Relaxed point defects in Co2WAl (Fm-3m)

Each is one defect in a periodic cell, named by the atoms that it adds and removes. Nearby atoms may have rearranged, and its site needn't be the most stable one. Unless it was free, the lattice is the bulk crystal's, which may come from another functional.

One Co vacancy (Al16Co31W16, net moment 44.6 μB), relaxed in r2SCAN:
63
Lattice="-5.8628 5.8628 -5.8628 5.8628 5.8628 -5.8628 5.8628 -5.8628 -5.8628" pbc="T T T"
Co 4.396 4.396 -16.117
W 5.859 2.934 -14.653
W 2.934 5.859 -14.653
Al 2.931 2.931 -14.648
Co 4.376 4.376 -13.17
Co 7.323 4.396 -13.19
Co 4.396 7.323 -13.19
Al 2.906 0.025 -11.7
Al 8.803 0.001 -11.725
W 0.062 0.062 -11.664
Al 0.025 2.906 -11.7
W 2.869 2.869 -11.664
Al 5.854 2.931 -11.725
Al 2.931 5.854 -11.725
W 5.859 5.859 -11.728
Al 0.001 8.803 -11.725
Co 4.414 1.466 -10.26
Co 7.328 1.466 -10.26
Co 10.243 1.466 -10.26
Co 1.466 4.414 -10.26
Co 4.399 4.399 -10.254
Co 1.466 7.328 -10.26
Co 1.466 10.243 -10.26
W 2.869 0.062 -8.856
W 0.062 2.869 -8.856
Al 2.931 -2.923 -8.795
W 5.859 -2.927 -8.792
Al 0.025 0.025 -8.819
Al 5.854 0.001 -8.795
Al -2.923 2.931 -8.795
Al 2.906 2.906 -8.819
W 5.86 2.935 -8.79
W -2.927 5.859 -8.792
Al 0.001 5.854 -8.795
W 2.935 5.86 -8.79
Co 4.396 -4.392 -7.33
Co 7.323 -1.464 -7.33
Co 4.376 -1.445 -7.35
Co 1.466 1.466 -7.312
Co 4.399 1.471 -7.327
Co 7.328 1.466 -7.328
Co -4.392 4.396 -7.33
Co -1.445 4.376 -7.35
Co 1.471 4.399 -7.327
Co 4.418 4.418 -7.307
Co -1.464 7.323 -7.33
Co 1.466 7.328 -7.328
W 2.934 -2.927 -5.867
Al 2.931 0.001 -5.871
W 5.859 -0.002 -5.867
W -2.927 2.934 -5.867
Al 0.001 2.931 -5.871
W 2.935 2.935 -5.865
W -0.002 5.859 -5.867
Co 1.466 -1.466 -4.397
Co 4.396 -1.464 -4.402
Co -1.466 1.466 -4.397
Co 1.466 1.466 -4.397
Co 4.397 1.466 -4.397
Co -1.464 4.396 -4.402
Co 1.466 4.397 -4.397
Al 0.001 0.001 -2.923
Co 1.466 1.466 -1.482

One W vacancy (Al16Co32W15, net moment 41.6 μB), relaxed in r2SCAN:
63
Lattice="-5.8628 5.8628 -5.8628 5.8628 5.8628 -5.8628 5.8628 -5.8628 -5.8628" pbc="T T T"
Co 4.402 4.402 -13.192
W 2.912 2.912 -11.726
Al 5.863 2.931 -11.726
Al 2.931 5.863 -11.726
Co 4.397 1.461 -10.265
Co 7.329 1.461 -10.265
Co 1.461 4.397 -10.265
Co 4.402 4.402 -10.26
Co 1.461 7.329 -10.265
Co 1.516 1.516 -10.21
Al 0 0 -8.864
W 2.912 0 -8.813
Al 5.863 0 -8.794
W 8.813 0 -8.813
W 0 2.912 -8.813
Al 2.931 2.931 -8.794
W 5.863 2.95 -8.775
Al 0 5.863 -8.794
W 2.95 5.863 -8.775
W 0 8.813 -8.813
Co 4.347 4.347 -7.379
Co 1.461 -1.461 -7.329
Co 4.402 -1.466 -7.324
Co 7.324 -1.466 -7.324
Co -1.461 1.461 -7.329
Co 1.461 1.461 -7.329
Co 4.402 1.466 -7.324
Co 7.324 1.466 -7.324
Co -1.466 4.402 -7.324
Co 1.466 4.402 -7.324
Co -1.466 7.324 -7.324
Co 1.466 7.324 -7.324
W 2.95 -2.95 -5.863
Al 5.863 -3.001 -5.863
W 0 0 -5.863
Al 2.931 0 -5.863
W 5.863 0 -5.863
Al 0 2.931 -5.863
W -2.95 2.95 -5.863
W 2.95 2.95 -5.863
Al 5.863 3.001 -5.863
Al -3.001 5.863 -5.863
W 0 5.863 -5.863
Al 3.001 5.863 -5.863
Co 1.461 -1.461 -4.397
Co 4.402 -1.466 -4.402
Co -1.461 1.461 -4.397
Co 1.461 1.461 -4.397
Co 4.402 1.466 -4.402
Co -1.466 4.402 -4.402
Co 1.466 4.402 -4.402
Co 4.347 -4.347 -4.347
Co -4.347 4.347 -4.347
Co 4.347 4.347 -4.347
Al 2.931 -2.931 -2.931
Al 0 0 -2.862
W 2.912 0 -2.912
Al -2.931 2.931 -2.931
W 0 2.912 -2.912
Al 2.931 2.931 -2.931
Co 1.516 -1.516 -1.516
Co -1.516 1.516 -1.516
Co 1.516 1.516 -1.516

One Al vacancy (Al15Co32W16, net moment 44.5 μB), relaxed in r2SCAN:
63
Lattice="-5.8628 5.8628 -5.8628 5.8628 5.8628 -5.8628 5.8628 -5.8628 -5.8628" pbc="T T T"
Co 1.47 1.47 -13.19
Co 4.393 1.47 -13.19
Co 1.47 4.393 -13.19
Co 4.393 4.393 -13.19
Al 2.931 0.002 -11.724
Al 0.002 2.931 -11.724
W 2.931 2.931 -11.679
Al 5.861 2.931 -11.724
Al 2.931 5.861 -11.724
Co 1.47 -1.464 -10.256
Co 4.393 -1.464 -10.256
Co -1.464 1.47 -10.256
Co 7.327 1.47 -10.256
Co -1.464 4.393 -10.256
Co 7.327 4.393 -10.256
Co 1.47 7.327 -10.256
Co 4.393 7.327 -10.256
Co 1.482 1.482 -10.244
Co 4.381 1.482 -10.244
Co 1.482 4.381 -10.244
Co 4.381 4.381 -10.244
Al 0.002 0.002 -8.794
W 2.931 0.047 -8.794
Al 5.861 0.002 -8.794
W 8.794 0 -8.794
W 0.047 2.931 -8.794
W 5.816 2.931 -8.794
W 2.931 5.816 -8.794
Al 0.002 5.861 -8.794
Al 5.861 5.861 -8.794
W 0 8.794 -8.794
Co 1.47 -1.464 -7.333
Co 4.393 -1.464 -7.333
Co -1.464 1.47 -7.333
Co 1.482 1.482 -7.344
Co 4.381 1.482 -7.344
Co 7.327 1.47 -7.333
Co -1.464 4.393 -7.333
Co 1.482 4.381 -7.344
Co 4.381 4.381 -7.344
Co 7.327 4.393 -7.333
Co 1.47 7.327 -7.333
Co 4.393 7.327 -7.333
W 2.931 -2.931 -5.863
W 0 0 -5.863
Al 2.931 0.002 -5.865
W 5.863 0 -5.863
W -2.931 2.931 -5.863
Al 0.002 2.931 -5.865
W 2.931 2.931 -5.909
Al 5.861 2.931 -5.865
W 0 5.863 -5.863
Al 2.931 5.861 -5.865
Co 1.47 1.47 -4.398
Co 4.393 1.47 -4.398
Co 1.47 4.393 -4.398
Co 4.393 4.393 -4.398
Al 2.931 -2.931 -2.931
W 2.931 0 -2.931
Al -2.931 2.931 -2.931
W 0 2.931 -2.931
Al 2.931 2.931 -2.931
W 0 0 0
